Relaxed crystal structures

Mn2ScSbO6 (R3), relaxed in r2SCAN:
{"group": "R3", "cell": {"a": 5.332, "c": 14.066}, "sites": [["Mn", "3a", 0, 0, 0.288], ["Mn", "3a", 0, 0, 0.7843], ["Sb", "3a", 0, 0, 0.0007], ["Sc", "3a", 0, 0, 0.5056], ["O", "9b", 0.0441, 0.3389, 0.072], ["O", "9b", 0.6373, 0.9467, 0.5766]]}

MnSiO3 (Cc), relaxed in r2SCAN:
{"group": "Cc", "cell": {"a": 9.647, "b": 5.932, "c": 5.047, "beta": 105.62}, "sites": [["Mn", "4a", 0.18, 0.3828, 0.99], ["Si", "4a", -0.008, 0.1294, 0.3491], ["O", "4a", 0.0655, 0.3517, 0.2679], ["O", "4a", 0.8197, 0.1263, 0.2615], ["O", "4a", 0.0499, 0.0835, 0.6873]]}

ZnSiO3 (Cc), no spin, relaxed in r2SCAN:
{"group": "Cc", "cell": {"a": 9.753, "b": 5.655, "c": 4.866, "beta": 96.92}, "sites": [["Zn", "4a", 0.18, 0.3423, 0.99], ["Si", "4a", 0.0014, 0.1532, 0.4241], ["O", "4a", 0.1064, 0.3518, 0.336], ["O", "4a", 0.8437, 0.2102, 0.3462], ["O", "4a", 0.0445, 0.0938, 0.76]]}

Mn2HfZrO6 (R3), relaxed in r2SCAN:
{"group": "R3", "cell": {"a": 5.379, "c": 14.409}, "sites": [["Mn", "3a", 0, 0, 0.284], ["Mn", "3a", 0, 0, 0.7828], ["Hf", "3a", 0, 0, -0.0011], ["Zr", "3a", 0, 0, 0.4997], ["O", "9b", 0.0422, 0.3526, 0.0663], ["O", "9b", 0.6441, 0.9568, 0.567]]}

MnHfO3 (Pnma), relaxed in r2SCAN:
{"group": "Pbnm", "cell": {"a": 5.361, "b": 5.531, "c": 7.856}, "sites": [["Mn", "4c", 0.9969, 0.0426, 0.25], ["Hf", "4b", 0, 0.5, 0], ["O", "4c", 0.1252, 0.4305, 0.25], ["O", "8d", 0.6742, 0.3205, 0.0673]]}

MnHfO3 (R32), relaxed in r2SCAN:
{"group": "R32", "cell": {"a": 5.37, "c": 14.541}, "sites": [["Hf", "6c", 0, 0, 0.1038], ["Mn", "6c", 0, 0, 0.3879], ["O", "9d", 0.2864, 0, 0], ["O", "9e", 0.6795, 0, 0.5]]}
